Relaxed structures: amorphous SiO2/HfO2 with an oxide layer of 75% P and 25% Tl

Each slab has the added oxide between SiO2 below and HfO2 above. Learned potentials melted, quenched and relaxed it. DFT then relaxed only its middle, for up to 12 steps.

A slab (Hf24O112P6Si24Tl2), relaxed in r2SCAN:
168
Lattice="10.5 0 0 0 10.5 0 0 0 30" pbc="T T F"
O 3.533 9.895 5.149
O 1.272 0.677 5.238
O 3.287 2.171 5.205
O 3.229 7.18 5.498
O 9.991 2.781 5.592
O 2.45 4.68 5.716
Si 2.821 0.724 5.752
O 9.232 0.253 5.941
O 5.011 3.895 5.893
Si 0.002 1.269 5.999
O 7.404 2.807 6.048
Si 3.462 3.5 6.112
Si 3.416 8.642 6.179
Si 2.376 6.126 6.41
Si 8.826 3.444 6.52
O 8.62 5.064 6.619
O 0.836 6.633 6.572
Si 6.089 3.212 6.896
O 1.993 8.897 6.975
O 4.726 8.61 7.113
O 7.237 9.408 7.067
Si 8.752 9.887 7.241
O 6.768 6.92 7.312
O 3.221 0.674 7.358
O 9.786 8.64 7.413
Si 0.744 7.982 7.502
O 0.48 1.343 7.558
O 5.498 1.942 7.718
O 3.233 3.182 7.711
Si 7.53 5.58 7.734
Si 6.188 8.374 7.73
O 6.457 4.384 7.947
O 3.021 6.167 7.925
O 9.069 2.975 8.062
Si 3.953 1.817 8.26
O 8.807 0.345 8.56
Si 9.789 1.639 8.619
O 1.133 7.596 9.044
O 8.392 5.66 9.11
Si 2.587 6.879 9.328
O 6.09 8.746 9.299
O 3.736 1.567 9.797
O 3.65 7.989 9.771
O 10.134 1.802 10.182
O 2.519 5.813 10.523
Si 4.969 8.588 10.478
Si 8.915 5.249 10.585
O 0.029 5.331 10.667
O 8.676 3.748 11.163
O 4.504 9.979 11.183
Si 4.137 1.065 11.282
Tl 9.851 9.092 11.442
O 8.136 6.306 11.509
O 5.629 7.521 11.477
Si 9.407 2.347 11.55
Si 1.38 5.348 11.559
O 5.457 1.897 11.693
O 8.152 1.494 12.107
O 2.83 1.445 12.204
O 1.94 3.966 12.198
Si 6.896 6.951 12.332
O 0.151 2.214 12.618
O 1.08 6.389 12.734
Si 6.656 1.708 12.8
Si 1.753 2.491 12.855
O 7.622 8.24 13.003
O 0.874 9.005 13.229
O 6.266 5.794 13.265
O 6.338 0.308 13.502
Si 1.396 7.627 13.731
O 6.584 2.991 13.776
O 3.028 7.492 13.958
O 2.038 2.505 14.483
O 5.249 8.325 14.511
Hf 6.969 9.286 14.529
Hf 5.838 4.571 14.712
P 4.085 7.525 15.091
O 0.738 7.191 15.172
O 4.205 3.332 15.43
O 4.529 6.105 15.411
O 8.146 0.246 15.547
O 7.486 5.146 15.719
O 7.868 7.694 15.691
P 3.006 2.445 15.754
O 3.304 1.028 16.146
O 3.524 8.294 16.283
O 5.947 10.28 16.446
P 7.982 6.408 16.465
Si 0.474 6.859 16.673
O 9.518 6.156 16.81
P 7.369 0.34 16.863
O 2.073 3.15 16.858
Tl 0.25 0.379 17.015
O 7.252 1.714 17.496
O 1.706 6.054 17.48
Hf 4.328 9.759 17.59
O 7.22 6.45 17.771
O 0.768 8.109 17.781
O 7.96 9.789 17.791
P 1.838 3.079 18.505
P 1.771 7.157 18.632
O 1.575 1.627 18.81
O 0.609 3.939 18.835
O 4.054 0.635 18.865
O 3.11 7.786 18.906
O 5.514 8.83 18.851
O 3.095 3.774 19.055
O 9.301 1.015 19.267
O 8.382 4.173 19.391
O 8.891 7.732 19.365
Hf 7.644 2.24 19.538
Hf 7.599 6.049 19.728
Hf 7.487 9.241 19.695
O 5.675 5.574 19.916
O 1.066 6.66 19.878
O 5.801 2.811 20.152
O 6.711 0.492 20.291
Hf 4.36 4.19 20.63
Hf 4.666 7.653 20.629
O 0.894 9.529 20.565
Hf 4.734 0.889 20.694
Hf 10.075 4.023 20.723
O 6.679 7.703 20.73
Hf 0.027 0.826 20.798
Hf 10.223 7.984 20.852
O 0.82 2.596 21.159
O 9.1 5.939 21.234
O 3.989 9.475 21.205
O 3.585 2.414 21.322
O 8.769 2.506 21.273
O 3.56 6.032 21.254
O 8.868 9.522 21.265
O 4.832 0.743 22.893
O 10.083 0.734 22.907
O 4.833 4.241 22.893
O 10.085 4.235 22.909
O 4.834 7.742 22.889
O 10.085 7.737 22.91
O 2.305 0.738 23.088
O 7.557 0.747 23.099
O 2.307 4.241 23.091
O 7.559 4.243 23.098
O 2.304 7.74 23.087
O 7.561 7.745 23.098
Hf 3.424 2.49 23.374
Hf 8.675 2.493 23.394
Hf 3.423 5.992 23.374
Hf 8.676 5.993 23.394
Hf 3.423 9.49 23.372
Hf 8.675 9.496 23.392
Hf 0.843 0.736 24.487
Hf 6.084 0.746 24.481
Hf 0.845 4.237 24.488
Hf 6.085 4.244 24.481
Hf 0.843 7.738 24.488
Hf 6.085 7.745 24.478
O 4.794 2.497 24.849
O 4.793 5.997 24.848
O 4.793 9.495 24.846
O 1.995 2.487 24.906
O 7.236 2.497 24.916
O 10.053 2.487 24.862
O 1.991 5.991 24.906
O 7.233 5.995 24.911
O 10.048 5.986 24.867
O 1.992 9.485 24.906
O 7.233 9.496 24.912
O 10.048 9.494 24.866

A slab (Hf24O112P6Si24Tl2), relaxed in r2SCAN:
168
Lattice="10.5 0 0 0 10.5 0 0 0 30" pbc="T T F"
O 6.418 1.572 5.341
O 4.098 6.416 5.342
O 6.151 4.342 5.367
O 1.29 6.825 5.387
O 8.534 3.008 5.514
O 9.166 7.465 5.487
O 7.341 9.453 5.648
O 0.769 2.7 5.913
Si 6.956 3.012 5.911
O 6.619 6.899 5.918
O 4.811 10.078 5.906
O 10.021 4.987 5.976
Si 5.498 5.743 5.975
Si 6.309 0.128 6.101
Si 10.364 6.546 6.117
Si 2.75 7.057 6.081
Si 7.791 7.989 6.201
Si 9.867 3.431 6.322
O 2.774 8.665 6.312
O 2.642 0.963 6.371
Si 3.431 10.082 6.735
Si 2.055 2.389 6.869
O 3.116 3.634 6.89
O 6.863 2.955 7.544
O 5.06 5.32 7.481
O 2.64 6.227 7.475
O 6.517 0.387 7.686
O 10.346 6.828 7.728
Si 3.524 4.917 7.834
O 8.091 8.083 7.809
O 9.66 3.035 7.896
O 3.594 10.123 8.341
O 1.585 2.335 8.428
Si 6.589 1.735 8.571
Si 9.029 7.041 8.648
O 8.13 5.674 8.822
Si 0.161 2.639 9.114
O 5.079 1.81 9.229
O 3.502 4.715 9.473
O 10.152 1.275 9.843
O 7.572 1.425 9.773
Si 3.189 9.529 9.812
O 9.623 7.938 9.909
O 1.736 8.794 9.937
O 6.161 6.695 9.959
O 6.012 4.212 10.168
Si 7.282 5.271 10.202
O 6.777 9.375 10.15
O 0.386 3.771 10.265
O 4.306 8.502 10.383
Si 5.863 8.099 10.624
O 3.256 0.382 10.724
Si 4.463 1.454 10.69
O 8.384 3.969 10.693
Si 4.493 4.265 10.679
Si 7.082 0.298 10.827
Si 0.357 8.565 10.784
O 3.943 2.853 11.278
Si 9.812 0.886 11.383
Si 9.764 3.809 11.47
O 5.716 0.821 11.572
O 7.742 5.983 11.62
O 0.133 9.987 11.575
O 8.324 0.317 11.851
O 0.473 7.443 11.965
O 9.944 2.308 12.199
O 4.55 5.097 12.181
O 6.258 8.065 12.27
O 10.116 4.992 12.59
Si 7.21 6.873 12.804
Si 10.102 6.568 12.989
O 6.312 3.452 13.17
P 5.462 4.627 13.381
O 8.66 7.186 13.499
O 6.234 5.944 13.798
Tl 6.716 0.668 14.242
O 0.497 6.836 14.374
O 4.513 4.418 14.673
O 2.747 2.771 15.333
O 5.262 2.14 15.595
P 4.203 3.163 15.635
O 1.99 5.545 15.799
P 1.099 6.757 15.752
O 2.071 8.018 15.9
Tl 7.595 5.257 16.253
O 8.02 7.976 16.297
Hf 1.716 3.816 16.774
O 0.062 6.787 16.846
O 10.404 3.434 16.982
O 4.031 3.732 17.092
O 0.995 9.946 17.059
O 8.836 10.283 17.112
P 2.169 8.995 17.177
O 3.517 9.648 17.322
O 5.614 6.743 17.39
P 8.172 8.951 17.374
O 6.918 9.162 18.309
O 1.84 8.035 18.377
O 6.72 4.356 18.529
Hf 10.314 0.132 18.636
O 1.107 1.752 18.56
O 1.426 4.894 18.571
O 9.176 8.406 18.609
O 6.244 1.457 18.693
P 5.173 6.749 18.793
O 3.797 1.47 18.854
O 9.053 1.675 18.924
O 9.229 5.104 18.904
Hf 10.402 6.685 18.938
Hf 5.144 3.211 18.991
Hf 5.006 10.312 18.962
Hf 10.265 3.313 19.09
O 4.291 5.464 19.102
O 4.453 8.124 19.176
O 6.38 6.756 19.862
O 1.219 10.145 20.06
Hf 2.329 1.514 20.223
Hf 7.599 4.913 20.204
Hf 7.54 1.496 20.295
Hf 2.527 5.054 20.329
Hf 2.588 8.407 20.323
Hf 7.7 8.597 20.303
O 1.147 6.769 20.441
O 6.344 10.188 20.536
O 1.197 3.285 20.567
O 3.712 3.329 20.611
O 8.936 10.208 20.614
O 6.37 3.188 20.665
O 8.857 6.856 20.697
O 3.693 10.191 20.663
O 8.904 3.318 20.754
O 3.551 6.75 20.95
O 2.512 1.511 22.41
O 7.762 1.511 22.413
O 2.512 5.013 22.411
O 7.762 5.012 22.413
O 2.513 8.511 22.41
O 7.762 8.509 22.412
O 5.041 1.51 22.608
O 10.289 1.508 22.613
O 5.041 5.009 22.608
O 10.29 5.007 22.611
O 5.04 8.51 22.607
O 10.29 8.508 22.61
Hf 3.929 3.261 22.894
Hf 9.178 3.257 22.899
Hf 3.928 6.76 22.893
Hf 9.178 6.757 22.898
Hf 3.929 10.261 22.895
Hf 9.179 10.256 22.898
Hf 1.265 1.507 23.998
Hf 6.514 1.509 23.998
Hf 1.266 5.007 23.998
Hf 6.515 5.009 23.998
Hf 1.267 8.506 23.997
Hf 6.514 8.509 23.997
O 0.12 3.258 24.426
O 2.561 3.259 24.366
O 5.37 3.261 24.421
O 7.81 3.261 24.372
O 0.122 6.757 24.423
O 2.562 6.76 24.369
O 5.37 6.76 24.419
O 7.811 6.76 24.372
O 0.12 10.256 24.423
O 2.562 10.259 24.367
O 5.369 10.26 24.42
O 7.811 10.258 24.37

A slab (Hf24O112P6Si24Tl2), relaxed in r2SCAN:
168
Lattice="10.5 0 0 0 10.5 0 0 0 30" pbc="T T F"
O 2.559 4.74 5.194
O 4.433 6.752 5.207
O 5.259 4.156 5.263
O 10.474 4.151 5.53
Si 4.066 5.213 5.641
O 2.59 8.597 5.64
O 5.955 1.586 5.748
O 5.133 9.379 5.703
O 7.864 3.404 5.941
O 10.284 9.016 5.918
Si 4.122 8.143 6.046
Si 6.244 3.152 6.128
Si 1.242 4.993 6.145
O 0.971 6.608 6.176
O 7.634 10.082 6.204
Si 1.165 8.214 6.348
Si 6.064 0.06 6.362
Si 9.262 3.897 6.605
Si 8.955 9.348 6.844
O 3.843 5.244 7.24
O 9.126 5.378 7.247
O 8.441 7.936 7.417
O 4.256 7.725 7.644
O 5.896 3.523 7.673
O 1.379 4.453 7.697
O 9.848 2.943 7.82
O 5.434 0.229 7.861
O 1.408 8.662 7.881
O 6.817 6.023 8.021
Si 8.358 6.497 8.097
O 9.446 10.3 8.058
Si 3.867 6.323 8.434
Si 6.134 4.733 8.735
Si 0.545 3.571 8.794
O 7.435 1.193 9.114
O 2.476 6.648 9.21
Si 5.873 0.806 9.301
Si 1.829 8.147 9.324
Si 8.797 0.37 9.405
O 4.856 5.493 9.445
O 1.608 2.611 9.602
O 8.939 6.572 9.606
O 7.176 4.106 9.783
O 5.064 2.081 9.932
O 10.308 4.404 9.984
O 2.951 9.017 10.101
O 9.837 1.33 10.176
O 0.481 8.312 10.207
O 5.672 10.127 10.391
O 8.417 9.704 10.466
Si 9.568 5.617 10.763
Si 1.917 2.167 11.152
O 2.237 0.592 11.409
Si 7.382 3.952 11.387
Si 4.856 2.536 11.503
Si 2.748 9.571 11.608
Si 9.64 1.814 11.725
O 3.277 2.933 11.668
O 0.182 6.326 11.725
O 8.294 2.687 11.774
O 8.333 5.211 11.755
Si 0.304 7.941 11.785
O 5.851 3.759 11.918
Si 5.55 10.214 12.005
O 0.585 2.49 12.063
Si 8.474 9.695 12.091
O 5.295 1.265 12.412
O 1.653 8.637 12.423
O 4.167 9.439 12.406
O 9.433 8.451 12.476
O 9.277 0.51 12.619
O 6.932 9.624 12.64
Tl 2.795 4.938 14.205
O 7.172 3.127 14.752
O 0.749 6.583 14.97
Tl 2.915 8.292 15.138
O 1.565 3.185 15.373
O 9.572 3.188 15.43
P 8.049 2.839 15.875
O 8.995 6.248 16.166
P 0.412 3.411 16.264
P 0.03 6.372 16.26
O 7.986 1.457 16.576
O 5.935 5.655 16.67
O 3.454 6.163 16.682
O 2.375 10.07 16.75
O 0.413 4.896 16.846
O 7.88 3.689 17.216
O 3.931 1.516 17.402
P 4.597 5.54 17.407
O 0.402 7.372 17.355
O 0.262 2.559 17.506
Hf 7.705 5.755 17.662
P 3.174 0.25 17.784
O 4.395 4.096 17.853
O 7.19 7.782 17.904
O 4.212 9.82 18.543
Hf 7.696 1.883 18.583
O 6.975 10.247 18.691
O 4.843 6.357 18.78
O 2.271 0.892 19.007
O 9.316 6.086 19.02
P 7.202 8.769 19.032
O 9.399 0.864 19.112
Hf 3.9 2.639 19.183
O 1.956 8.838 19.253
O 5.824 1.877 19.419
O 2.065 3.472 19.383
O 6.981 4.864 19.383
O 2.087 6.402 19.382
Hf 0.352 7.524 19.462
Hf 0.269 2.494 19.562
Hf 3.676 7.909 19.551
O 8.833 3.198 19.729
O 8.568 8.662 19.781
O 6.034 8.517 20.047
Hf 5.489 0.11 20.59
O 4.147 4.103 20.665
Hf 8.986 5.062 20.685
Hf 5.601 5.508 20.681
Hf 2.129 4.982 20.753
Hf 2.073 10.243 20.769
Hf 9.23 10.345 20.807
O 0.304 9.112 20.929
O 0.305 3.987 20.959
O 3.83 1.281 21.068
O 3.811 9.252 21.058
O 7.378 0.74 21.195
O 0.438 1.178 21.174
O 0.246 6.43 21.189
O 3.896 6.614 21.209
O 7.405 6.289 21.336
O 2.113 0.017 22.865
O 5.612 0.018 22.865
O 9.115 0.018 22.865
O 2.112 5.268 22.863
O 5.613 5.269 22.864
O 9.114 5.268 22.862
O 2.113 2.543 23.057
O 5.613 2.543 23.059
O 9.11 2.544 23.057
O 2.112 7.795 23.055
O 5.613 7.795 23.058
O 9.112 7.794 23.057
Hf 0.361 1.428 23.347
Hf 3.862 1.428 23.348
Hf 7.362 1.429 23.348
Hf 0.362 6.679 23.345
Hf 3.862 6.679 23.346
Hf 7.362 6.679 23.346
Hf 2.113 4.014 24.446
Hf 5.613 4.015 24.447
Hf 9.112 4.015 24.446
Hf 2.113 9.264 24.447
Hf 5.613 9.265 24.448
Hf 9.114 9.264 24.448
O 0.363 0.059 24.822
O 3.862 0.058 24.823
O 7.362 0.057 24.822
O 0.361 5.309 24.82
O 3.861 5.309 24.82
O 7.364 5.308 24.82
O 0.362 2.867 24.869
O 3.863 2.868 24.872
O 7.362 2.867 24.875
O 0.363 8.116 24.871
O 3.862 8.117 24.872
O 7.363 8.116 24.874

A slab (Hf24O112P6Si24Tl2), relaxed in r2SCAN:
168
Lattice="10.5 0 0 0 10.5 0 0 0 30" pbc="T T F"
O 8.712 0.802 5.239
O 3.571 0.845 5.405
O 0.924 1.578 5.353
O 3.072 6.178 5.394
O 9.361 3.34 5.481
O 2.744 3.464 5.494
O 6.132 10.405 5.637
O 8.337 8.736 5.68
Si 9.87 1.815 5.818
O 0.664 5.128 5.802
Si 2.43 1.911 5.922
O 8.807 6.131 5.89
O 4.128 8.732 5.864
Si 2.249 4.91 6.043
Si 7.721 10.218 5.982
Si 9.651 4.77 6.224
Si 4.583 10.281 6.163
Si 3.612 7.319 6.45
Si 8.448 7.494 6.72
O 4.711 6.505 7.329
O 9.931 1.533 7.422
O 7.008 7.413 7.414
O 2.51 1.845 7.549
O 2.352 7.602 7.46
O 7.852 10.403 7.595
O 2.392 4.998 7.668
O 4.439 0.126 7.766
O 9.295 4.494 7.797
O 9.434 7.773 7.998
O 7.606 2.42 8.091
O 6.715 4.896 8.178
Si 6.062 6.389 8.189
Si 8.604 1.15 8.275
Si 7.96 3.932 8.549
Si 2.115 6.365 8.499
Si 3.667 1.329 8.568
O 4.771 2.489 8.944
O 0.635 6.251 9.129
Si 9.879 7.213 9.438
O 5.766 6.663 9.748
O 8.91 0.781 9.802
O 2.987 6.941 9.784
O 3.197 0.585 9.941
O 8.438 3.813 10.096
O 8.664 6.425 10.172
Si 4.594 2.844 10.529
O 10.287 8.365 10.519
O 5.217 4.275 10.809
O 4.566 9.128 10.791
O 0.757 1.142 10.893
O 2.99 2.976 10.85
Si 3.577 7.829 11.02
O 0.556 3.658 11.114
Si 5.489 5.824 11.126
Si 4.237 0.19 11.168
Si 9.671 0.943 11.213
O 5.266 1.486 11.179
Si 9.445 3.705 11.359
Si 1.593 2.433 11.462
Si 8.302 6.234 11.775
O 4.355 6.695 11.879
O 2.375 8.497 11.924
O 9.116 2.253 12.02
O 6.794 5.829 12.027
Si 9.765 8.633 12.044
O 9.394 10.185 12.169
O 9.22 4.999 12.297
O 8.527 7.686 12.42
O 3.745 0.253 12.69
O 1.882 2.062 13.012
Tl 1.891 5.391 13.025
O 0.338 8.182 13.176
P 1.832 8.573 13.421
O 4.145 4.355 13.591
Si 2.702 0.871 13.777
O 1.686 10.055 13.864
O 2.531 7.662 14.322
O 7.938 5.493 14.823
O 1.119 3.891 14.932
P 4.524 4.575 15.004
O 3.29 1.255 15.189
O 5.446 5.845 15.161
Tl 8.977 3.255 15.401
O 5.131 3.386 15.726
P 6.952 6.086 15.765
O 3.219 4.988 15.874
O 7.13 7.565 16.06
P 1.832 4.213 16.199
O 4.691 8.2 16.361
O 8.372 10.155 16.435
O 0.249 0.685 16.71
O 5.663 0.585 16.822
Hf 4.238 1.883 16.883
O 10.391 8.636 16.863
P 9.78 10.02 16.977
O 2.188 3.015 17.108
O 1.041 5.169 17.083
O 6.877 5.293 17.093
Hf 6.482 9.32 17.088
O 2.39 7.982 17.623
P 3.905 7.987 17.622
O 4.833 3.311 18.441
O 4.38 6.665 18.384
O 4.432 9.21 18.458
O 3.142 1.175 18.551
O 9.995 2.857 18.576
O 9.78 10.162 18.604
Hf 0.973 1.24 18.73
O 10.106 6.356 18.804
Hf 6.011 5.064 18.873
Hf 0.616 8.189 18.858
O 7.236 9.301 18.866
Hf 0.69 4.513 19
O 2.538 4.853 19.585
O 1.62 9.966 19.609
O 7.648 4.328 19.677
O 6.868 6.701 19.67
O 1.616 2.684 19.921
Hf 3.599 2.976 20.024
O 7.457 1.315 20.125
Hf 3.577 10.034 20.13
Hf 8.748 2.753 20.231
Hf 8.664 6.318 20.224
O 1.789 7.402 20.214
Hf 8.437 10.107 20.207
Hf 3.476 6.511 20.318
O 9.591 8.232 20.548
O 10.008 1.1 20.669
O 4.484 1.21 20.741
O 9.982 4.635 20.723
O 4.788 4.751 20.661
O 4.451 8.266 20.79
O 3.441 2.93 22.349
O 8.696 2.948 22.349
O 8.699 6.448 22.348
O 3.447 6.419 22.355
O 3.44 9.943 22.358
O 8.693 9.937 22.357
O 5.97 2.939 22.537
O 0.726 6.442 22.548
O 5.972 6.435 22.538
O 0.718 2.941 22.551
O 0.719 9.939 22.563
O 5.965 9.94 22.553
Hf 4.849 1.191 22.839
Hf 10.106 1.191 22.841
Hf 4.85 4.686 22.833
Hf 10.106 4.694 22.834
Hf 4.857 8.185 22.837
Hf 10.106 8.189 22.846
Hf 2.19 2.937 23.938
Hf 7.434 2.943 23.929
Hf 2.189 6.433 23.94
Hf 7.44 6.439 23.929
Hf 2.191 9.937 23.947
Hf 7.437 9.941 23.937
O 3.48 1.19 24.315
O 8.726 1.197 24.303
O 3.479 4.677 24.309
O 8.726 4.698 24.3
O 3.481 8.181 24.303
O 8.729 8.19 24.313
O 1.039 1.192 24.372
O 6.287 1.196 24.362
O 1.036 4.691 24.367
O 6.285 4.69 24.358
O 1.041 8.183 24.377
O 6.29 8.187 24.361

A slab (Hf24O112P6Si24Tl2), relaxed in r2SCAN:
168
Lattice="10.5 0 0 0 10.5 0 0 0 30" pbc="T T F"
O 4.519 5.859 5.209
O 6.736 7.377 5.348
O 4.384 8.617 5.311
O 4.951 3.143 5.544
O 5.227 0.574 5.746
O 8.844 5.83 5.686
Si 5.155 7.275 5.732
O 8.979 3.137 5.885
O 2.621 10.382 5.998
O 0.638 4.596 6.143
Si 4.517 4.554 6.2
Si 4.161 9.939 6.217
Si 8.043 7.101 6.283
O 9.036 8.365 6.345
O 8.569 0.456 6.392
Si 9.541 4.578 6.402
O 1.422 2.11 6.453
Si 5.426 1.963 6.561
Si 8.461 1.982 6.907
O 3.075 4.313 6.894
Si 1.598 0.597 7.034
Si 1.624 3.633 7.007
O 6.899 2.22 7.126
Si 9.264 9.726 7.181
O 0.322 10.137 7.226
O 5.689 4.797 7.307
O 5.017 7.252 7.359
O 7.51 6.721 7.78
O 4.508 1.939 7.915
O 4.37 9.854 7.857
O 9.303 4.631 8.036
Si 6.006 6.187 8.079
O 9.339 2.092 8.289
O 2.257 0.732 8.512
O 1.1 3.578 8.56
O 8.564 9.489 8.649
Si 3.866 0.668 8.698
Si 10.008 3.449 8.921
O 5.785 6.069 9.661
Si 7.926 9.493 10.148
O 6.791 0.068 10.29
O 4.138 0.852 10.282
Tl 6.75 2.341 10.544
O 9.702 3.564 10.471
O 7.494 7.924 10.488
Si 6.199 7.075 10.864
O 5.01 8.118 11.156
O 9.116 9.739 11.267
O 1.103 5.226 11.365
O 0.499 7.943 11.511
Si 3.49 0.807 11.76
O 2.04 1.541 11.779
Si 10.309 4.3 11.776
Si 1.33 6.668 12.115
O 2.872 7.073 12.09
O 6.376 6.095 12.168
O 3.272 9.776 12.196
Si 3.9 8.296 12.296
Si 9.864 8.802 12.311
O 9.237 5.313 12.387
O 4.745 4.26 12.749
O 0.13 3.07 12.796
O 4.402 1.645 12.867
Si 1.456 2.247 13.121
P 6.058 5.012 13.244
O 8.963 7.777 13.194
O 0.006 9.84 13.426
O 7.109 4.049 13.532
Si 9.577 6.32 13.636
O 0.722 6.484 13.607
Si 4.115 3.057 13.666
O 2.531 3.304 13.691
O 4.542 8.145 13.759
O 1.433 1.092 14.282
O 5.506 5.81 14.466
P 0.796 10.219 14.701
Si 4.574 7.057 14.944
O 9.137 5.734 15
O 1.806 9.17 15.076
O 4.651 3.179 15.211
Tl 6.053 0.219 15.605
O 3.186 6.691 15.61
O 10.393 0.07 15.877
O 5.462 7.815 16.073
O 9.107 3.598 16.575
O 7.34 6.222 16.634
P 4.187 2.924 16.726
O 0.148 7.125 16.663
O 7.41 1.736 16.805
O 2.757 3.706 16.764
Hf 1.907 7.723 16.792
O 4.025 1.469 16.917
Hf 9.314 5.655 16.95
P 6.468 7.32 17.154
O 7.234 8.614 17.437
P 8.258 2.736 17.498
O 0.654 4.634 17.636
O 5.007 3.73 17.709
O 1.876 9.497 17.832
Hf 0.351 0.342 17.886
P 1.732 3.673 17.981
O 1.463 2.156 18.179
O 5.666 6.812 18.34
O 9.299 1.902 18.446
O 7.584 3.727 18.469
O 9.529 9.696 18.586
O 2.35 7.144 18.741
O 8.883 6.752 18.826
O 5.891 1.661 19.293
O 2.377 3.987 19.34
Hf 7.96 8.821 19.325
Hf 5.782 3.636 19.695
O 5.896 9.021 19.769
O 1.011 0.257 19.91
Hf 2.248 9.046 19.878
O 3.544 0.119 20.331
O 4.309 5.322 20.28
Hf 2.292 1.858 20.389
O 6.938 5.22 20.434
Hf 2.208 6.01 20.432
Hf 5.566 6.877 20.377
Hf 9.099 1.542 20.494
O 0.331 5.346 20.545
Hf 5.597 0.34 20.586
Hf 8.903 5.871 20.577
O 7.823 10.498 20.553
O 4.118 2.662 20.943
O 7.68 7.611 20.944
O 3.766 7.841 20.899
O 0.925 7.971 20.878
O 0.449 2.512 20.978
O 7.66 2.751 20.959
O 2.28 6.638 22.541
O 5.773 6.633 22.545
O 9.272 6.635 22.542
O 2.284 1.382 22.566
O 5.776 1.38 22.567
O 9.271 1.38 22.568
O 2.283 9.165 22.739
O 5.785 9.163 22.742
O 9.28 9.163 22.74
O 2.28 3.908 22.751
O 5.776 3.906 22.762
O 9.276 3.905 22.757
Hf 0.529 2.794 23.049
Hf 0.531 8.048 23.02
Hf 4.032 8.046 23.021
Hf 7.531 8.045 23.024
Hf 4.027 2.79 23.053
Hf 7.525 2.792 23.055
Hf 2.283 0.124 24.143
Hf 5.783 0.124 24.146
Hf 9.281 0.124 24.145
Hf 2.279 5.386 24.13
Hf 5.776 5.386 24.137
Hf 9.277 5.386 24.132
O 0.53 1.419 24.519
O 4.029 1.418 24.528
O 7.525 1.42 24.529
O 0.527 6.678 24.491
O 4.025 6.678 24.499
O 7.525 6.679 24.5
O 0.53 4.239 24.566
O 4.024 4.236 24.574
O 7.528 4.239 24.572
O 0.532 9.476 24.558
O 4.034 9.474 24.558
O 7.534 9.475 24.563
